Relaxed structures: F-43m CuCl(110) on Cmc21 Bi2SiO5(100)

3 cells of CuCl(110) on 2 of Bi2SiO5(100), with [001] along [001]; the film is strained by −0.4% and −3.3% in the plane and +2.1% along its normal. The learned potential PET-MAD placed the film on the substrate, for up to three pairs of terminations. DFT then relaxed up to 6 Å on each side of the interface, with the rest of the substrate held and the rest of the film rigid, and the same atoms of each slab alone.

The interface (24 Bi, 36 Cl, 36 Cu, 60 O and 12 Si atoms), relaxed in r2SCAN+rVV10:
168
Lattice="5.3101 0 0 0 10.934 0 0 0 60.48" pbc="T T F"
O 4.332 0.545 7.37
O 1.677 4.925 7.37
O 4.332 6.012 7.37
O 1.677 10.392 7.37
Bi 2.576 0.997 8.358
Bi 5.229 4.471 8.357
Bi 2.576 6.464 8.358
Bi 5.229 9.938 8.357
O 0.497 0.622 9.794
O 3.154 4.851 9.797
O 0.497 6.089 9.794
O 3.154 10.318 9.797
O 4.14 2.574 10.7
O 1.484 2.9 10.701
O 4.14 8.041 10.7
O 1.484 8.367 10.701
Si 0.269 1.761 10.912
Si 2.924 3.71 10.913
Si 0.269 7.228 10.912
Si 2.924 9.177 10.913
O 0.339 1.185 12.418
O 2.995 4.289 12.416
O 0.339 6.652 12.418
O 2.995 9.756 12.416
Bi 2.676 1.211 13.431
Bi 0.021 4.256 13.431
Bi 2.676 6.678 13.431
Bi 0.021 9.723 13.431
O 4.106 0.052 14.714
O 1.451 2.681 14.726
O 4.106 2.786 14.726
O 1.451 5.415 14.714
O 4.106 5.519 14.714
O 1.451 8.148 14.726
O 4.106 8.253 14.726
O 1.451 10.882 14.714
Bi 0.021 1.523 16.009
Bi 2.676 3.944 16.009
Bi 0.021 6.99 16.009
Bi 2.676 9.411 16.009
O 3.047 1.783 17.114
O 0.392 3.684 17.114
O 3.047 7.25 17.114
O 0.392 9.151 17.114
O 1.522 0.13 18.504
Si 2.939 0.979 18.504
Si 0.284 4.488 18.504
O 4.177 5.337 18.504
O 1.522 5.597 18.504
Si 2.939 6.446 18.504
Si 0.284 9.955 18.504
O 4.177 10.804 18.504
O 3.047 1.783 19.893
O 0.392 3.684 19.893
O 3.047 7.25 19.893
O 0.392 9.151 19.893
Bi 0.021 1.523 20.999
Bi 2.676 3.944 20.999
Bi 0.021 6.99 20.999
Bi 2.676 9.411 20.999
O 4.106 0.052 22.293
O 1.451 2.681 22.281
O 4.106 2.786 22.281
O 1.451 5.415 22.293
O 4.106 5.519 22.293
O 1.451 8.148 22.281
O 4.106 8.253 22.281
O 1.451 10.882 22.293
Bi 2.676 1.211 23.576
Bi 0.021 4.256 23.576
Bi 2.676 6.678 23.576
Bi 0.021 9.723 23.576
O 0.285 6.632 24.535
O 0.323 1.118 24.602
O 3.005 4.318 24.644
O 2.972 9.812 24.562
Si 0.228 7.245 26.02
Si 2.889 9.201 26.048
Si 0.267 1.7 26.111
Si 2.925 3.671 26.124
O 4.107 8.058 26.232
O 1.456 8.364 26.203
O 4.153 2.542 26.309
O 1.496 2.831 26.28
O 0.481 6.134 27.164
O 3.097 10.266 27.23
O 0.477 0.588 27.257
O 3.109 4.729 27.333
Bi 2.507 0.984 28.62
Bi 5.112 4.607 28.611
Bi 2.467 6.81 28.621
Bi 5.138 9.804 28.772
O 4.25 6.235 29.502
O 4.23 0.447 29.636
O 1.522 5.365 29.72
O 1.664 10.344 29.652
Cu 0.752 6.72 30.871
Cl 0.021 8.679 31.51
Cl 0.667 1.623 31.689
Cu 1.791 10.425 31.663
Cl 5.19 4.977 32.184
Cu 1.311 3.437 32.905
Cl 2.493 6.968 33.125
Cl 3.138 10.581 33.433
Cu 4.804 1.712 33.602
Cl 3.164 3.291 34.081
Cu 4.07 5.72 34.15
Cu 3.908 8.394 34.151
Cu 2.147 6.951 35.348
Cu 2.065 10.081 35.324
Cu 1.313 3.093 35.49
Cl 0.302 8.607 35.581
Cl 0.332 1.083 35.651
Cl 0.352 5.167 35.68
Cu 4.275 1.323 37.476
Cl 2.856 3.146 37.479
Cu 4.275 4.968 37.476
Cl 2.856 6.79 37.479
Cu 4.275 8.613 37.476
Cl 2.856 10.435 37.479
Cl 0.201 1.323 39.403
Cu 1.62 3.145 39.4
Cl 0.201 4.968 39.403
Cu 1.62 6.79 39.4
Cl 0.201 8.613 39.403
Cu 1.62 10.435 39.4
Cu 4.275 1.323 41.324
Cl 2.856 3.146 41.327
Cu 4.275 4.968 41.324
Cl 2.856 6.79 41.327
Cu 4.275 8.613 41.324
Cl 2.856 10.435 41.327
Cu 1.62 3.145 43.249
Cu 1.62 6.79 43.249
Cu 1.62 10.435 43.249
Cl 0.201 1.323 43.252
Cl 0.201 4.968 43.252
Cl 0.201 8.613 43.252
Cu 4.275 1.323 45.173
Cl 2.856 3.146 45.176
Cu 4.275 4.968 45.173
Cl 2.856 6.79 45.176
Cu 4.275 8.613 45.173
Cl 2.856 10.435 45.176
Cl 0.201 1.323 47.1
Cu 1.62 3.145 47.097
Cl 0.201 4.968 47.1
Cu 1.62 6.79 47.097
Cl 0.201 8.613 47.1
Cu 1.62 10.435 47.097
Cl 3.082 3.148 48.822
Cl 3.082 6.793 48.822
Cl 3.082 10.438 48.822
Cu 4.385 1.318 49.389
Cu 4.385 4.962 49.389
Cu 4.385 8.607 49.389
Cl 0.747 1.352 50.865
Cl 0.747 4.996 50.865
Cl 0.747 8.641 50.865
Cu 2.452 3.177 50.982
Cu 2.452 6.822 50.982
Cu 2.452 10.467 50.982
Cu 4.073 1.344 51.95
Cu 4.073 4.988 51.95
Cu 4.073 8.633 51.95
Cl 3.243 3.168 53.056
Cl 3.243 6.812 53.056
Cl 3.243 10.457 53.056

The strained slab of F-43m CuCl(110) alone (36 Cl and 36 Cu atoms), relaxed in r2SCAN+rVV10:
72
Lattice="5.3101 0 0 0 10.934 0 0 0 34.56" pbc="T T F"
Cl 0.613 1.31 6.507
Cl 0.615 4.956 6.507
Cl 0.62 8.602 6.509
Cu 1.456 3.131 7.615
Cu 1.458 6.775 7.616
Cu 1.46 10.426 7.618
Cu 5.179 1.312 8.598
Cu 5.18 4.96 8.598
Cu 5.186 8.605 8.599
Cl 3.435 3.135 8.691
Cl 3.436 6.781 8.692
Cl 3.437 10.425 8.696
Cu 1.76 3.125 10.177
Cu 1.762 6.767 10.179
Cu 1.761 10.414 10.182
Cl 0.434 1.305 10.759
Cl 0.433 4.949 10.759
Cl 0.435 8.593 10.76
Cu 4.274 1.306 12.47
Cl 2.855 3.129 12.473
Cu 4.274 4.951 12.47
Cl 2.855 6.774 12.473
Cu 4.274 8.596 12.47
Cl 2.855 10.418 12.473
Cl 0.2 1.307 14.398
Cu 1.619 3.129 14.395
Cl 0.2 4.951 14.398
Cu 1.619 6.773 14.395
Cl 0.2 8.596 14.398
Cu 1.619 10.418 14.395
Cu 4.274 1.306 16.319
Cl 2.855 3.129 16.322
Cu 4.274 4.951 16.319
Cl 2.855 6.774 16.322
Cu 4.274 8.596 16.319
Cl 2.855 10.418 16.322
Cl 0.2 1.307 18.246
Cu 1.619 3.129 18.243
Cl 0.2 4.951 18.246
Cu 1.619 6.773 18.243
Cl 0.2 8.596 18.246
Cu 1.619 10.418 18.243
Cu 4.274 1.306 20.167
Cl 2.855 3.129 20.17
Cu 4.274 4.951 20.167
Cl 2.855 6.774 20.17
Cu 4.274 8.596 20.167
Cl 2.855 10.418 20.17
Cl 0.2 1.307 22.095
Cu 1.619 3.129 22.092
Cl 0.2 4.951 22.095
Cu 1.619 6.773 22.092
Cl 0.2 8.596 22.095
Cu 1.619 10.418 22.092
Cl 3.08 3.132 23.817
Cl 3.08 6.777 23.817
Cl 3.08 10.421 23.817
Cu 4.384 1.301 24.384
Cu 4.384 4.946 24.384
Cu 4.384 8.59 24.384
Cl 0.745 1.335 25.859
Cl 0.745 4.98 25.859
Cl 0.745 8.624 25.859
Cu 2.45 3.161 25.976
Cu 2.45 6.805 25.976
Cu 2.45 10.45 25.976
Cu 4.072 1.327 26.944
Cu 4.072 4.972 26.944
Cu 4.072 8.616 26.944
Cl 3.242 3.151 28.051
Cl 3.242 6.796 28.051
Cl 3.242 10.44 28.051
